Relaxed structures: Zn0.1875Cd0.8125Se/Cd0.9375Mg0.0625S0.3125Se0.5625Te0.125 on InP(001)

Each layer is strained to the substrate's lattice, and an alloy is one quasirandom cell.

Bulk Cd0.9375Mg0.0625S0.3125Se0.5625Te0.125, strained in its (001) plane (15 Cd, 1 Mg, 5 S, 9 Se and 2 Te atoms), relaxed in r2SCAN+rVV10:
32
Lattice="8.3226 0 0 0 8.3226 0 0 0 12.6926" pbc="T T T"
Cd 4.267 4.153 0.652
Cd 4.1 8.317 0.728
Cd 8.196 4.162 0.75
Cd 0.076 8.307 0.836
S 6.211 4.193 2.306
Se 6.225 8.301 2.32
Te 2.096 4.235 2.372
S 2.11 8.244 2.355
Cd 6.322 2.156 3.805
Cd 2.005 1.935 3.887
Cd 6.233 6.178 3.918
Mg 2.082 6.439 4.003
Se 0.029 6.238 5.515
Se 4.123 6.227 5.514
Te 4.187 2.082 5.568
Se 8.304 2.092 5.56
Cd 8.314 8.313 7.143
Cd 0.073 4.177 7.193
Cd 4.176 8.21 7.227
Cd 4.09 4.257 7.271
S 2.068 4.177 8.793
Se 6.255 4.177 8.775
Se 2.068 8.309 8.788
Se 6.262 8.305 8.783
Cd 2.141 2.142 10.324
Cd 6.181 2.07 10.368
Cd 2.134 6.183 10.35
Cd 6.188 6.251 10.395
Se 0.01 2.054 11.891
S 4.152 2.059 11.899
Se 0.008 6.258 11.89
S 4.153 6.254 11.901

A superlattice of the two layers (42 Cd, 2 Mg, 7 S, 37 Se, 4 Te and 4 Zn atoms), relaxed in r2SCAN:
96
Lattice="8.3226 0 0 0 8.3226 0 0 0 37.6799" pbc="T T T"
Cd 0.022 4.173 0.646
Zn 8.291 8.298 0.73
Cd 4.136 4.278 0.887
Cd 4.203 8.218 0.942
Se 6.317 4.192 2.338
Se 1.915 8.303 2.252
Se 6.427 8.29 2.317
Se 1.999 4.187 2.379
Cd 1.989 2.043 3.893
Cd 6.337 2.079 3.893
Cd 1.962 6.287 3.945
Cd 6.367 6.24 3.968
Se 4.164 2.075 5.363
Se 4.159 6.249 5.382
Se 0.002 2.08 5.639
Se 0.01 6.242 5.704
Zn 0.002 0.022 7.004
Cd 4.167 0.006 6.969
Zn 0.01 4.139 7.008
Cd 4.166 4.156 6.97
Se 1.981 0.004 8.428
Se 6.35 0.004 8.431
Se 1.978 4.156 8.449
Se 6.358 4.157 8.449
Cd 2.012 2.069 10.046
Cd 2.01 6.252 10.039
Cd 6.324 6.254 10.043
Cd 6.322 2.068 10.05
Se 4.165 2.09 11.539
Se 4.165 6.228 11.538
Se 0.009 1.982 11.747
Se 0.008 6.341 11.747
Cd 4.141 0 13.124
Zn 0.026 0.002 13.185
Cd 4.176 4.157 13.153
Cd 8.315 4.161 13.227
Se 6.336 0.011 14.586
Se 1.991 0.005 14.651
Se 2.111 4.149 14.771
Se 6.218 4.147 14.797
Cd 2.075 2.047 16.336
Cd 6.254 1.994 16.311
Cd 2.091 6.268 16.305
Cd 6.236 6.324 16.266
Se 4.175 2.008 17.925
Se 8.315 2.027 17.937
Se 4.18 6.299 17.899
Se 8.308 6.282 17.866
Cd 4.284 4.159 19.429
Cd 8.199 4.184 19.422
Cd 0.061 8.278 19.567
Cd 4.105 8.305 19.616
S 6.252 4.201 21.042
Te 2.071 4.252 21.092
S 2.06 8.24 21.135
Se 6.266 8.294 21.119
Cd 1.983 1.961 22.623
Cd 6.342 2.179 22.552
Cd 6.248 6.157 22.682
Mg 2.066 6.428 22.756
Se 4.117 6.221 24.238
Te 4.183 2.081 24.277
Se 8.304 2.095 24.316
Se 0.035 6.233 24.276
Cd 0.07 4.175 25.941
Cd 4.174 8.212 25.939
Cd 8.307 8.314 25.888
Cd 4.086 4.247 25.985
S 2.075 4.175 27.511
Se 6.242 4.175 27.492
Se 2.074 8.312 27.509
Se 6.246 8.305 27.511
Cd 2.139 2.144 29.037
Cd 6.169 2.075 29.085
Cd 2.136 6.182 29.058
Cd 6.173 6.243 29.111
Se 0.005 2.066 30.59
S 4.142 2.083 30.613
Se 0.005 6.244 30.582
S 4.143 6.233 30.616
Cd 4.246 4.154 32.096
Cd 4.084 8.32 32.088
Cd 8.197 4.163 32.151
Cd 0.078 8.304 32.195
Se 6.218 8.304 33.646
S 6.219 4.193 33.713
S 2.105 8.247 33.711
Te 2.068 4.239 33.809
Cd 6.321 2.122 35.165
Cd 1.995 1.907 35.277
Cd 6.233 6.22 35.269
Mg 2.078 6.481 35.379
Se 8.284 1.939 36.939
Te 4.195 2.067 36.922
Se 4.13 6.271 36.852
Se 0.016 6.382 36.882
